Relaxed structures from a DFT study of C at the Σ7 (21-30)[0001] symmetric tilt grain boundary in hcp Ru

They can include metastable forms and reference structures, such as a clean host or a free molecule. Learned potentials proposed many of the starting structures, and made any amorphous part.

A periodic cell (CRu108), relaxed in r2SCAN with the first 16 atoms held:
109
Lattice="4.2623 7.1544 0 -4.2623 7.1544 0 0 0 24.4834" pbc="T T T"
Ru 1.066 2.713 0.559
Ru -1.065 4.311 0.594
Ru 1.066 9.867 0.559
Ru -1.065 11.465 0.594
Ru -3.196 7.284 0.99
Ru 1.066 7.285 0.99
Ru -1.065 8.839 1.774
Ru 3.197 8.84 1.774
Ru 1.066 2.329 22.514
Ru 1.066 9.484 22.514
Ru -1.065 6.449 23.426
Ru 3.197 6.448 23.426
Ru 1.066 4.989 23.677
Ru 1.066 12.144 23.677
Ru -1.065 8.812 23.876
Ru 3.197 8.812 23.876
Ru 1.067 4.812 2.066
Ru 1.067 11.966 2.066
Ru -1.064 6.298 2.336
Ru 3.198 6.299 2.337
Ru 1.067 2.226 3.124
Ru 1.068 9.38 3.124
Ru -1.063 3.778 3.294
Ru -1.064 10.934 3.295
Ru -3.195 6.838 3.828
Ru 1.069 6.837 3.829
Ru -1.063 8.353 4.283
Ru 3.2 8.351 4.285
Ru 1.068 4.282 4.769
Ru 1.069 11.436 4.769
Ru -1.062 5.822 5.025
Ru 3.2 5.824 5.027
Ru -3.195 8.872 5.731
Ru 1.072 8.872 5.732
Ru -1.062 3.253 5.985
Ru -1.062 10.405 5.983
Ru -3.191 6.329 6.506
Ru 1.064 6.331 6.505
Ru 3.201 7.849 6.917
Ru -1.059 7.855 6.878
Ru 1.066 3.775 7.439
Ru 1.071 10.933 7.439
Ru -1.059 5.311 7.674
Ru -1.062 12.466 7.665
Ru -3.19 8.362 8.378
Ru 1.074 8.369 8.385
Ru -1.062 2.733 8.642
Ru -1.057 9.89 8.657
Ru -3.203 5.826 9.097
Ru 1.095 5.825 9.107
Ru 3.205 7.344 9.572
Ru -1.064 7.365 9.562
Ru 1.069 3.223 10.128
Ru 1.089 10.384 10.147
Ru -1.071 4.797 10.272
Ru -1.034 11.927 10.254
Ru -3.193 7.9 11.211
Ru 1.034 7.907 11.195
Ru -1.049 2.201 11.433
C -0.585 6.538 11.378
Ru -1.077 9.425 11.415
Ru 1.108 5.345 11.604
Ru -3.229 5.494 11.629
Ru 1.065 2.882 12.838
Ru -1.089 4.453 12.837
Ru 1.068 10.011 12.843
Ru -1.016 11.616 12.835
Ru 3.182 7.046 13.198
Ru -1.098 7.105 13.192
Ru -3.206 5.507 14.031
Ru 1.078 5.5 14.013
Ru -1.073 2.36 14.316
Ru -1.072 9.516 14.34
Ru -3.206 8.026 14.6
Ru 1.058 8.018 14.601
Ru -1.069 4.955 15.381
Ru -1.072 12.1 15.386
Ru 1.06 3.407 15.553
Ru 1.063 10.559 15.558
Ru -1.071 7.48 16.131
Ru 3.191 7.482 16.089
Ru -3.201 5.966 16.544
Ru 1.06 5.967 16.54
Ru -1.069 2.886 17.018
Ru -1.071 10.037 17.021
Ru -3.204 8.499 17.286
Ru 1.065 8.499 17.283
Ru -1.069 5.445 17.998
Ru 3.193 5.444 17.995
Ru 1.062 3.91 18.239
Ru 1.063 11.065 18.238
Ru -1.069 7.982 18.764
Ru 3.193 7.98 18.76
Ru -3.201 6.456 19.177
Ru 1.064 6.455 19.174
Ru -1.068 3.378 19.695
Ru -1.068 10.535 19.697
Ru 1.063 1.848 19.918
Ru 1.064 9.002 19.918
Ru -1.067 5.922 20.651
Ru 3.195 5.922 20.65
Ru 1.063 4.395 20.924
Ru 1.064 11.549 20.924
Ru -1.066 8.481 21.351
Ru 3.195 8.482 21.35
Ru -3.198 6.965 21.803
Ru 1.065 6.965 21.802
Ru -1.066 3.904 22.403
Ru -1.066 11.058 22.402

A periodic cell (CRu108), relaxed in r2SCAN with the first 16 atoms held:
109
Lattice="4.2623 7.1544 0 -4.2623 7.1544 0 0 0 24.4834" pbc="T T T"
Ru 1.066 2.713 0.559
Ru -1.065 4.311 0.594
Ru 1.066 9.867 0.559
Ru -1.065 11.465 0.594
Ru -3.196 7.284 0.99
Ru 1.066 7.285 0.99
Ru -1.065 8.839 1.774
Ru 3.197 8.84 1.774
Ru 1.066 2.329 22.514
Ru 1.066 9.484 22.514
Ru -1.065 6.449 23.426
Ru 3.197 6.448 23.426
Ru 1.066 4.989 23.677
Ru 1.066 12.144 23.677
Ru -1.065 8.812 23.876
Ru 3.197 8.812 23.876
Ru 1.067 4.82 2.063
Ru 1.067 11.975 2.063
Ru -1.064 6.307 2.333
Ru 3.198 6.306 2.334
Ru 1.067 2.249 3.124
Ru 1.067 9.403 3.124
Ru -1.064 3.795 3.296
Ru -1.064 10.949 3.295
Ru -3.194 6.861 3.823
Ru 1.067 6.861 3.824
Ru -1.063 8.38 4.282
Ru 3.199 8.38 4.282
Ru 1.068 4.314 4.764
Ru 1.068 11.468 4.765
Ru -1.063 5.854 5.024
Ru 3.2 5.853 5.026
Ru -3.194 8.907 5.727
Ru 1.068 8.906 5.726
Ru -1.063 3.286 5.971
Ru -1.063 10.439 5.977
Ru -3.196 6.371 6.507
Ru 1.069 6.37 6.508
Ru -1.062 7.896 6.912
Ru 3.2 7.896 6.898
Ru 1.07 3.82 7.431
Ru 1.067 10.974 7.431
Ru -1.062 5.35 7.662
Ru -1.062 12.505 7.667
Ru -3.192 8.426 8.383
Ru 1.068 8.426 8.385
Ru -1.061 2.807 8.655
Ru -1.062 9.955 8.656
Ru -3.199 5.882 9.106
Ru 1.08 5.882 9.107
Ru -1.06 7.387 9.533
Ru 3.203 7.402 9.544
Ru 1.077 3.318 10.126
Ru 1.059 10.473 10.123
Ru -1.061 4.861 10.249
Ru -1.064 12.026 10.282
Ru -3.174 7.945 11.112
Ru 1.062 7.929 11.107
Ru -1.059 2.29 11.332
Ru -1.057 9.396 11.408
Ru -3.2 5.489 11.622
Ru 1.051 5.488 11.628
Ru 3.252 7.074 12.537
Ru 1.062 2.878 12.827
Ru -1.107 4.457 12.786
Ru 1.065 10.007 12.826
Ru -1.054 11.588 12.816
Ru -1.043 7.02 13.181
Ru 1.029 5.427 14.032
Ru -3.172 5.482 14.016
Ru -1.057 2.342 14.279
Ru -1.089 9.484 14.307
C 2.734 6.64 14.356
Ru -3.205 7.989 14.521
Ru 1.084 7.982 14.548
Ru -1.085 4.863 15.385
Ru -1.063 12.035 15.405
Ru 1.052 10.487 15.546
Ru 1.053 3.331 15.555
Ru -1.074 7.444 16.051
Ru 3.202 7.447 16.145
Ru -3.179 5.919 16.544
Ru 1.03 5.914 16.554
Ru -1.073 2.824 17.023
Ru -1.071 9.977 17.033
Ru -3.197 8.445 17.288
Ru 1.054 8.452 17.292
Ru -1.07 5.414 17.997
Ru 3.195 5.412 17.999
Ru 1.066 3.876 18.236
Ru 1.062 11.031 18.234
Ru -1.07 7.944 18.766
Ru 3.192 7.951 18.795
Ru -3.198 6.425 19.18
Ru 1.065 6.426 19.18
Ru -1.067 3.353 19.69
Ru -1.068 10.508 19.692
Ru 1.065 1.821 19.919
Ru 1.06 8.976 19.919
Ru -1.066 5.901 20.648
Ru 3.195 5.902 20.654
Ru 1.065 4.376 20.924
Ru 1.063 11.53 20.922
Ru -1.066 8.462 21.351
Ru 3.196 8.466 21.355
Ru -3.196 6.95 21.802
Ru 1.063 6.95 21.804
Ru -1.066 3.898 22.406
Ru -1.066 11.051 22.408

A periodic cell (CRu108), relaxed in r2SCAN with the first 16 atoms held:
109
Lattice="4.2623 7.1544 0 -4.2623 7.1544 0 0 0 24.4834" pbc="T T T"
Ru 1.066 2.713 0.559
Ru -1.065 4.311 0.594
Ru 1.066 9.867 0.559
Ru -1.065 11.465 0.594
Ru -3.196 7.284 0.99
Ru 1.066 7.285 0.99
Ru -1.065 8.839 1.774
Ru 3.197 8.84 1.774
Ru 1.066 2.329 22.514
Ru 1.066 9.484 22.514
Ru -1.065 6.449 23.426
Ru 3.197 6.448 23.426
Ru 1.066 4.989 23.677
Ru 1.066 12.144 23.677
Ru -1.065 8.812 23.876
Ru 3.197 8.812 23.876
Ru 1.065 4.818 2.063
Ru 1.065 11.972 2.064
Ru -1.067 6.304 2.334
Ru 3.197 6.304 2.333
Ru 1.065 2.245 3.122
Ru 1.064 9.399 3.122
Ru -1.067 3.79 3.293
Ru -1.067 10.945 3.292
Ru -3.198 6.857 3.823
Ru 1.064 6.856 3.82
Ru -1.067 8.375 4.28
Ru 3.195 8.376 4.279
Ru 1.064 4.305 4.759
Ru 1.064 11.46 4.761
Ru -1.069 5.846 5.024
Ru 3.195 5.846 5.022
Ru -3.199 8.897 5.727
Ru 1.063 8.896 5.726
Ru -1.067 3.279 5.975
Ru -1.069 10.433 5.972
Ru -3.2 6.361 6.508
Ru 1.061 6.361 6.501
Ru -1.07 7.879 6.9
Ru 3.193 7.881 6.902
Ru 1.06 3.814 7.431
Ru 1.061 10.97 7.431
Ru -1.068 5.343 7.669
Ru -1.071 12.499 7.667
Ru 1.062 8.415 8.345
Ru -3.201 8.408 8.367
Ru -1.072 2.785 8.649
Ru -1.068 9.939 8.65
Ru -3.193 5.87 9.11
Ru 1.054 5.873 9.106
Ru -1.074 7.389 9.548
Ru 3.196 7.379 9.529
Ru 1.055 3.286 10.108
Ru 1.066 10.444 10.12
Ru -1.071 11.977 10.242
Ru -1.075 4.827 10.271
Ru -3.228 7.944 11.124
Ru 1.09 7.943 11.127
Ru -1.062 2.266 11.391
Ru -1.093 9.446 11.356
Ru -3.213 5.485 11.634
Ru 1.083 5.457 11.61
Ru 1.067 2.905 12.836
Ru -1.082 4.474 12.833
Ru 1.069 10.056 12.833
Ru -1.053 11.622 12.807
Ru -1.395 7.108 12.864
C 0.581 7.102 12.861
Ru 3.278 7.041 13.185
Ru -3.22 5.464 14.032
Ru 1.13 5.461 14.046
Ru -1.056 2.357 14.324
Ru -1.083 9.506 14.321
Ru -3.203 8.013 14.591
Ru 1.096 8.016 14.569
Ru -1.06 4.896 15.399
Ru -1.057 12.036 15.41
Ru 1.068 3.346 15.578
Ru 1.072 10.506 15.564
Ru -1.062 7.452 16.129
Ru 3.204 7.457 16.086
Ru -3.19 5.941 16.542
Ru 1.067 5.938 16.548
Ru -1.063 2.857 17.029
Ru -1.057 9.999 17.03
Ru -3.195 8.465 17.299
Ru 1.076 8.469 17.318
Ru -1.061 5.425 17.998
Ru 3.2 5.428 17.994
Ru 1.07 3.894 18.24
Ru 1.069 11.048 18.24
Ru -1.063 7.953 18.763
Ru 3.201 7.953 18.774
Ru -3.196 6.435 19.178
Ru 1.071 6.434 19.183
Ru -1.061 3.362 19.698
Ru -1.064 10.517 19.697
Ru 1.069 1.826 19.92
Ru 1.068 8.979 19.919
Ru -1.064 5.908 20.654
Ru 3.2 5.908 20.654
Ru 1.068 4.382 20.929
Ru 1.069 11.537 20.928
Ru -1.063 8.471 21.355
Ru 3.198 8.472 21.355
Ru -3.195 6.956 21.802
Ru 1.067 6.955 21.804
Ru -1.064 3.898 22.407
Ru -1.064 11.052 22.407

A periodic cell (CRu108), relaxed in r2SCAN with the first 16 atoms held:
109
Lattice="4.2623 7.1544 0 -4.2623 7.1544 0 0 0 24.4834" pbc="T T T"
Ru 1.066 2.713 0.559
Ru -1.065 4.311 0.594
Ru 1.066 9.867 0.559
Ru -1.065 11.465 0.594
Ru -3.196 7.284 0.99
Ru 1.066 7.285 0.99
Ru -1.065 8.839 1.774
Ru 3.197 8.84 1.774
Ru 1.066 2.329 22.514
Ru 1.066 9.484 22.514
Ru -1.065 6.449 23.426
Ru 3.197 6.448 23.426
Ru 1.066 4.989 23.677
Ru 1.066 12.144 23.677
Ru -1.065 8.812 23.876
Ru 3.197 8.812 23.876
Ru 1.065 4.816 2.062
Ru 1.065 11.97 2.061
Ru -1.067 6.302 2.331
Ru 3.195 6.302 2.331
Ru 1.065 2.239 3.122
Ru 1.065 9.393 3.121
Ru -1.067 3.787 3.292
Ru -1.066 10.941 3.293
Ru -3.199 6.85 3.821
Ru 1.064 6.85 3.821
Ru -1.067 8.366 4.276
Ru 3.195 8.367 4.277
Ru 1.063 4.301 4.758
Ru 1.064 11.456 4.759
Ru -1.068 5.84 5.021
Ru 3.195 5.84 5.02
Ru -3.2 8.886 5.721
Ru 1.062 8.886 5.723
Ru -1.068 3.266 5.966
Ru -1.068 10.422 5.964
Ru 1.062 6.35 6.503
Ru -3.201 6.351 6.502
Ru -1.069 7.875 6.9
Ru 3.194 7.873 6.903
Ru 1.059 3.796 7.421
Ru 1.063 10.946 7.425
Ru -1.072 5.327 7.658
Ru -1.067 12.481 7.654
Ru -3.203 8.407 8.373
Ru 1.062 8.403 8.373
Ru -1.074 2.777 8.651
Ru -1.072 9.933 8.651
Ru 1.065 5.834 9.091
Ru -3.201 5.858 9.096
Ru -1.057 7.353 9.498
Ru 3.17 7.355 9.522
Ru 1.044 3.304 10.098
Ru 1.076 10.437 10.112
Ru -1.071 4.831 10.26
Ru -1.076 11.962 10.254
Ru -3.192 7.831 11.087
Ru 1.079 7.866 11.135
Ru -1.05 9.411 11.319
Ru -1.085 2.194 11.374
Ru -3.218 5.479 11.628
Ru 1.047 5.519 11.641
Ru 1.04 2.942 12.83
Ru -1.114 4.439 12.805
C -2.188 8.386 12.789
Ru 1.075 9.994 12.827
Ru -1.045 11.626 12.794
Ru 3.171 7.009 13.277
Ru -1.046 6.925 13.353
Ru -3.216 5.44 14.026
Ru 1.139 5.415 14.031
Ru -1.077 2.357 14.335
Ru -1.043 9.524 14.361
Ru 1.085 7.997 14.628
Ru -3.218 7.998 14.654
Ru -1.063 4.934 15.367
Ru -1.05 12.054 15.404
Ru 1.057 3.385 15.597
Ru 1.074 10.521 15.569
Ru -1.049 7.461 16.136
Ru 3.197 7.464 16.109
Ru 1.073 5.946 16.535
Ru -3.191 5.962 16.533
Ru -1.064 2.861 17.038
Ru -1.062 10.008 17.034
Ru -3.191 8.472 17.306
Ru 1.075 8.471 17.301
Ru -1.063 5.428 17.991
Ru 3.202 5.432 17.995
Ru 1.067 3.893 18.247
Ru 1.069 11.045 18.244
Ru -1.06 7.963 18.782
Ru 3.2 7.964 18.778
Ru -3.193 6.441 19.18
Ru 1.071 6.441 19.179
Ru -1.063 3.37 19.702
Ru -1.062 10.524 19.703
Ru 1.068 1.837 19.925
Ru 1.069 8.992 19.924
Ru -1.064 5.913 20.649
Ru 3.199 5.913 20.654
Ru 1.068 4.387 20.93
Ru 1.069 11.542 20.928
Ru -1.062 8.473 21.357
Ru 3.199 8.473 21.356
Ru -3.194 6.958 21.806
Ru 1.067 6.958 21.805
Ru -1.063 3.9 22.408
Ru -1.063 11.055 22.408

A periodic cell (CRu108), relaxed in r2SCAN with the first 16 atoms held:
109
Lattice="4.2623 7.1544 0 -4.2623 7.1544 0 0 0 24.4834" pbc="T T T"
Ru 1.066 2.713 0.559
Ru -1.065 4.311 0.594
Ru 1.066 9.867 0.559
Ru -1.065 11.465 0.594
Ru -3.196 7.284 0.99
Ru 1.066 7.285 0.99
Ru -1.065 8.839 1.774
Ru 3.197 8.84 1.774
Ru 1.066 2.329 22.514
Ru 1.066 9.484 22.514
Ru -1.065 6.449 23.426
Ru 3.197 6.448 23.426
Ru 1.066 4.989 23.677
Ru 1.066 12.144 23.677
Ru -1.065 8.812 23.876
Ru 3.197 8.812 23.876
Ru 1.066 4.815 2.062
Ru 1.067 11.969 2.062
Ru -1.065 6.299 2.332
Ru 3.197 6.301 2.332
Ru 1.065 2.234 3.119
Ru 1.067 9.388 3.119
Ru -1.066 3.783 3.291
Ru -1.065 10.94 3.289
Ru -3.198 6.843 3.823
Ru 1.068 6.843 3.823
Ru -1.065 8.362 4.274
Ru 3.197 8.358 4.28
Ru 1.065 4.29 4.763
Ru 1.067 11.444 4.763
Ru -1.065 5.83 5.022
Ru 3.197 5.83 5.021
Ru -3.202 8.879 5.722
Ru 1.072 8.879 5.722
Ru -1.065 3.255 5.977
Ru -1.065 10.411 5.974
Ru -3.196 6.341 6.503
Ru 1.065 6.341 6.503
Ru -1.065 7.866 6.841
Ru 3.198 7.864 6.907
Ru 1.062 3.786 7.43
Ru 1.069 10.94 7.429
Ru -1.065 5.324 7.667
Ru -1.065 12.468 7.657
Ru -3.196 8.381 8.364
Ru 1.066 8.381 8.364
Ru -1.065 9.919 8.638
Ru -1.065 2.761 8.663
Ru -3.207 5.819 9.097
Ru 1.078 5.819 9.097
Ru -1.065 7.336 9.507
Ru 3.197 7.347 9.549
Ru 1.06 3.254 10.133
Ru 1.073 10.409 10.133
Ru -1.066 11.957 10.248
Ru -1.065 4.793 10.264
Ru -3.212 7.867 11.18
Ru 1.083 7.868 11.182
Ru -1.065 2.19 11.427
C -1.065 7.374 11.44
Ru -1.064 9.435 11.386
Ru -3.243 5.462 11.632
Ru 1.111 5.462 11.632
Ru 1.061 2.853 12.85
Ru -1.064 4.438 12.806
Ru -1.065 11.604 12.83
Ru 1.072 10.008 12.85
Ru 3.197 7.027 13.215
Ru -1.067 7.029 13.292
Ru -3.205 5.471 14.029
Ru 1.075 5.471 14.029
Ru -1.064 2.349 14.327
Ru -1.065 9.526 14.372
Ru -3.19 8.007 14.631
Ru 1.06 8.008 14.631
Ru -1.065 4.938 15.383
Ru -1.065 12.077 15.397
Ru 1.059 3.389 15.568
Ru 1.073 10.543 15.568
Ru 3.197 7.472 16.096
Ru -1.064 7.468 16.172
Ru -3.196 5.956 16.546
Ru 1.067 5.956 16.546
Ru -1.065 2.87 17.031
Ru -1.065 10.021 17.032
Ru -3.201 8.485 17.297
Ru 1.071 8.484 17.298
Ru -1.065 5.434 18
Ru 3.197 5.436 18
Ru 1.066 3.9 18.247
Ru 1.067 11.055 18.247
Ru -1.065 7.975 18.781
Ru 3.197 7.969 18.771
Ru -3.198 6.447 19.18
Ru 1.068 6.447 19.18
Ru -1.065 3.372 19.702
Ru -1.065 10.529 19.705
Ru 1.065 1.842 19.926
Ru 1.067 8.997 19.926
Ru -1.065 5.917 20.654
Ru 3.197 5.918 20.655
Ru 1.065 4.39 20.928
Ru 1.067 11.545 20.928
Ru -1.065 8.476 21.358
Ru 3.197 8.475 21.356
Ru -3.196 6.961 21.807
Ru 1.066 6.961 21.807
Ru -1.065 3.902 22.407
Ru -1.065 11.056 22.406

A periodic cell (CRu108), relaxed in r2SCAN with the first 16 atoms held:
109
Lattice="4.2623 7.1544 0 -4.2623 7.1544 0 0 0 24.4834" pbc="T T T"
Ru 1.066 2.713 0.559
Ru -1.065 4.311 0.594
Ru 1.066 9.867 0.559
Ru -1.065 11.465 0.594
Ru -3.196 7.284 0.99
Ru 1.066 7.285 0.99
Ru -1.065 8.839 1.774
Ru 3.197 8.84 1.774
Ru 1.066 2.329 22.514
Ru 1.066 9.484 22.514
Ru -1.065 6.449 23.426
Ru 3.197 6.448 23.426
Ru 1.066 4.989 23.677
Ru 1.066 12.144 23.677
Ru -1.065 8.812 23.876
Ru 3.197 8.812 23.876
Ru 1.066 4.82 2.059
Ru 1.066 11.975 2.059
Ru -1.065 6.305 2.33
Ru 3.197 6.306 2.33
Ru 1.066 2.246 3.121
Ru 1.066 9.4 3.121
Ru -1.065 3.794 3.29
Ru -1.065 10.949 3.291
Ru -3.196 6.858 3.819
Ru 1.067 6.858 3.819
Ru -1.065 8.376 4.275
Ru 3.198 8.375 4.277
Ru 1.066 4.31 4.76
Ru 1.067 11.464 4.76
Ru -1.065 5.849 5.021
Ru 3.198 5.851 5.018
Ru -3.197 8.903 5.718
Ru 1.068 8.903 5.718
Ru -1.064 3.281 5.968
Ru -1.065 10.436 5.962
Ru -3.194 6.364 6.503
Ru 1.065 6.364 6.503
Ru -1.064 7.891 6.882
Ru 3.198 7.887 6.902
Ru 1.064 3.812 7.422
Ru 1.068 10.966 7.422
Ru -1.064 5.343 7.664
Ru -1.064 12.499 7.657
Ru -3.196 8.414 8.37
Ru 1.067 8.414 8.37
Ru -1.064 2.787 8.643
Ru -1.065 9.95 8.646
Ru -3.187 5.875 9.104
Ru 1.06 5.876 9.104
Ru -1.065 7.391 9.507
Ru 3.198 7.378 9.52
Ru 1.053 3.308 10.113
Ru 1.08 10.462 10.113
Ru -1.065 11.998 10.239
Ru -1.065 4.851 10.273
Ru -3.194 7.92 11.073
Ru 1.066 7.922 11.072
Ru -1.065 9.458 11.301
Ru -1.065 2.23 11.384
Ru -3.191 5.459 11.624
Ru 1.061 5.456 11.624
Ru -1.057 6.984 12.437
Ru 1.056 2.85 12.813
Ru -1.067 4.422 12.842
Ru 1.075 10.005 12.814
Ru -1.066 11.607 12.785
Ru 3.194 7.011 13.209
Ru -3.235 5.455 14.017
Ru 1.101 5.454 14.016
C -1.065 7.491 14.245
Ru -1.066 2.32 14.317
Ru -1.067 9.535 14.306
Ru -3.195 7.96 14.546
Ru 1.062 7.961 14.544
Ru -1.066 4.876 15.414
Ru -1.066 12.049 15.391
Ru 1.065 3.35 15.557
Ru 1.063 10.505 15.557
Ru 3.195 7.445 16.069
Ru -1.066 7.413 16.182
Ru -3.215 5.914 16.547
Ru 1.083 5.914 16.546
Ru -1.066 2.85 17.014
Ru -1.067 10.002 17.04
Ru -3.202 8.456 17.301
Ru 1.07 8.456 17.301
Ru -1.067 5.424 17.998
Ru 3.196 5.415 18.001
Ru 1.063 3.884 18.241
Ru 1.067 11.038 18.241
Ru -1.066 7.96 18.821
Ru 3.196 7.954 18.772
Ru -3.2 6.433 19.18
Ru 1.067 6.433 19.18
Ru -1.066 3.353 19.697
Ru -1.066 10.512 19.696
Ru 1.06 1.826 19.924
Ru 1.07 8.98 19.924
Ru -1.066 5.907 20.654
Ru 3.197 5.905 20.652
Ru 1.063 4.38 20.926
Ru 1.067 11.534 20.926
Ru -1.065 8.471 21.36
Ru 3.197 8.467 21.353
Ru -3.199 6.953 21.805
Ru 1.068 6.953 21.805
Ru -1.065 3.898 22.408
Ru -1.065 11.053 22.408

A periodic cell (CRu108), relaxed in r2SCAN with the first 16 atoms held:
109
Lattice="4.2623 7.1544 0 -4.2623 7.1544 0 0 0 24.4834" pbc="T T T"
Ru 1.066 2.713 0.559
Ru -1.065 4.311 0.594
Ru 1.066 9.867 0.559
Ru -1.065 11.465 0.594
Ru -3.196 7.284 0.99
Ru 1.066 7.285 0.99
Ru -1.065 8.839 1.774
Ru 3.197 8.84 1.774
Ru 1.066 2.329 22.514
Ru 1.066 9.484 22.514
Ru -1.065 6.449 23.426
Ru 3.197 6.448 23.426
Ru 1.066 4.989 23.677
Ru 1.066 12.144 23.677
Ru -1.065 8.812 23.876
Ru 3.197 8.812 23.876
Ru 1.067 4.812 2.063
Ru 1.068 11.967 2.063
Ru -1.064 6.297 2.335
Ru 3.198 6.297 2.334
Ru 1.067 2.228 3.119
Ru 1.067 9.381 3.122
Ru -1.063 3.779 3.291
Ru -1.064 10.933 3.288
Ru -3.194 6.836 3.822
Ru 1.069 6.837 3.824
Ru -1.062 8.354 4.277
Ru 3.201 8.352 4.279
Ru 1.068 4.28 4.763
Ru 1.068 11.429 4.763
Ru -1.062 5.82 5.026
Ru 3.2 5.823 5.024
Ru -3.192 8.861 5.726
Ru 1.073 8.865 5.724
Ru -1.065 3.244 5.976
Ru -1.059 10.398 5.989
Ru -3.193 6.344 6.505
Ru 1.073 6.326 6.51
Ru -1.041 7.84 6.875
Ru 3.184 7.847 6.895
Ru 1.057 3.793 7.409
Ru 1.078 10.933 7.429
Ru -1.067 5.312 7.67
Ru -1.056 12.444 7.65
Ru -3.22 8.357 8.298
Ru 1.088 8.374 8.378
Ru -1.04 9.949 8.614
Ru -1.074 2.752 8.662
Ru -3.212 5.792 9.094
Ru 1.12 5.781 9.098
Ru -1.022 7.249 9.541
Ru 3.191 7.342 9.57
C -2.173 8.768 10.011
Ru 1.05 3.318 10.184
Ru 1.072 10.373 10.169
Ru -1.089 4.787 10.259
Ru -1.041 11.99 10.292
Ru 1.113 7.874 11.258
Ru -3.246 7.853 11.422
Ru -1.083 2.188 11.485
Ru -3.181 5.478 11.621
Ru 1.047 5.512 11.637
Ru -1.031 9.312 11.603
Ru -1.075 4.481 12.819
Ru -1.062 11.619 12.811
Ru 1.042 2.924 12.913
Ru 1.09 10.05 12.879
Ru -1.042 7.04 13.315
Ru 3.134 7.048 13.305
Ru -3.204 5.497 14.029
Ru 1.061 5.475 14.037
Ru -1.072 2.381 14.349
Ru -1.066 9.536 14.336
Ru -3.207 8.036 14.584
Ru 1.062 8.039 14.62
Ru -1.072 4.946 15.391
Ru -1.069 12.105 15.387
Ru 1.062 3.398 15.58
Ru 1.061 10.56 15.574
Ru -1.072 7.493 16.091
Ru 3.195 7.491 16.094
Ru -3.2 5.971 16.543
Ru 1.061 5.972 16.541
Ru -1.069 2.883 17.043
Ru -1.068 10.039 17.045
Ru -3.199 8.496 17.296
Ru 1.061 8.495 17.296
Ru -1.069 5.45 17.997
Ru 3.194 5.451 17.996
Ru 1.063 3.916 18.249
Ru 1.063 11.072 18.248
Ru -1.069 7.982 18.773
Ru 3.194 7.983 18.772
Ru -3.199 6.457 19.18
Ru 1.063 6.459 19.179
Ru -1.068 3.383 19.7
Ru -1.067 10.537 19.699
Ru 1.064 1.851 19.921
Ru 1.064 9.006 19.922
Ru -1.067 5.923 20.654
Ru 3.195 5.923 20.654
Ru 1.064 4.395 20.929
Ru 1.064 11.55 20.929
Ru -1.066 8.482 21.353
Ru 3.196 8.482 21.353
Ru -3.198 6.965 21.805
Ru 1.065 6.965 21.805
Ru -1.066 3.904 22.408
Ru -1.066 11.058 22.408

A periodic cell (CRu107), relaxed in r2SCAN with the first 16 atoms held:
108
Lattice="4.2623 7.1544 0 -4.2623 7.1544 0 0 0 24.4834" pbc="T T T"
Ru 1.066 2.713 0.559
Ru -1.065 4.311 0.594
Ru 1.066 9.867 0.559
Ru -1.065 11.465 0.594
Ru -3.196 7.284 0.99
Ru 1.066 7.285 0.99
Ru -1.065 8.839 1.774
Ru 3.197 8.84 1.774
Ru 1.066 2.329 22.514
Ru 1.066 9.484 22.514
Ru -1.065 6.449 23.426
Ru 3.197 6.448 23.426
Ru 1.066 4.989 23.677
Ru 1.066 12.144 23.677
Ru -1.065 8.812 23.876
Ru 3.197 8.812 23.876
Ru 1.065 4.805 2.085
Ru 1.066 11.96 2.082
Ru -1.065 6.296 2.361
Ru 3.194 6.296 2.362
Ru 1.065 2.221 3.143
Ru 1.064 9.373 3.143
Ru -1.068 3.77 3.316
Ru -1.067 10.925 3.317
Ru -3.199 6.83 3.859
Ru 1.063 6.831 3.865
Ru -1.066 8.344 4.305
Ru 3.194 8.344 4.301
Ru 1.064 4.271 4.801
Ru 1.062 11.427 4.795
Ru -1.061 5.815 5.067
Ru 3.189 5.815 5.062
Ru 1.062 8.847 5.77
Ru -3.2 8.856 5.764
Ru -1.068 3.235 6.012
Ru -1.071 10.39 6.013
Ru -3.197 6.317 6.541
Ru 1.063 6.313 6.593
Ru -1.075 7.838 6.963
Ru 3.192 7.839 6.956
Ru 1.065 3.75 7.487
Ru 1.06 10.917 7.47
Ru -1.064 5.29 7.702
Ru -1.079 12.444 7.711
Ru 1.055 8.352 8.441
Ru -3.199 8.377 8.454
Ru -1.079 2.738 8.691
Ru -1.061 9.889 8.697
Ru -3.208 5.796 9.118
Ru 1.036 5.802 9.229
Ru -1.056 7.31 9.626
Ru 3.192 7.319 9.572
Ru 1.067 3.199 10.176
Ru 1.061 10.354 10.18
Ru -1.08 4.764 10.316
Ru -1.083 11.985 10.315
Ru -3.19 7.874 11.239
Ru -1.066 2.162 11.439
Ru 1.156 7.638 11.35
Ru -1.046 9.294 11.472
Ru -3.167 5.502 11.613
C 2.15 5.975 11.843
Ru -1.086 4.455 12.744
Ru 1.063 2.873 12.824
Ru 1.085 10.019 12.841
Ru -1.003 11.606 12.783
Ru -1.135 7.062 13.204
Ru 3.229 7.078 13.241
Ru 1.06 5.535 13.699
Ru -3.171 5.487 14.004
Ru -1.058 2.369 14.308
Ru -1.054 9.53 14.297
Ru -3.172 8.045 14.569
Ru 1.063 8.026 14.562
Ru -1.039 4.959 15.311
Ru -1.068 12.117 15.317
Ru 1.076 3.433 15.478
Ru 1.073 10.566 15.533
Ru -1.057 7.485 16.053
Ru 3.201 7.487 16.05
Ru 1.075 5.968 16.419
Ru -3.187 5.969 16.502
Ru -1.051 2.896 16.985
Ru -1.067 10.051 16.988
Ru -3.191 8.51 17.244
Ru 1.071 8.497 17.245
Ru -1.05 5.456 17.938
Ru 3.195 5.452 17.946
Ru 1.071 3.92 18.203
Ru 1.073 11.073 18.207
Ru -1.06 7.99 18.731
Ru 3.202 7.989 18.733
Ru -3.192 6.462 19.141
Ru 1.071 6.463 19.121
Ru -1.061 3.386 19.668
Ru -1.061 10.54 19.667
Ru 1.07 1.858 19.893
Ru 1.07 9.006 19.895
Ru -1.059 5.926 20.614
Ru 3.198 5.927 20.616
Ru 1.069 4.395 20.898
Ru 1.069 11.551 20.904
Ru -1.063 8.488 21.332
Ru 3.199 8.488 21.332
Ru -3.194 6.964 21.78
Ru 1.068 6.965 21.776
Ru -1.063 3.91 22.392
Ru -1.064 11.064 22.392
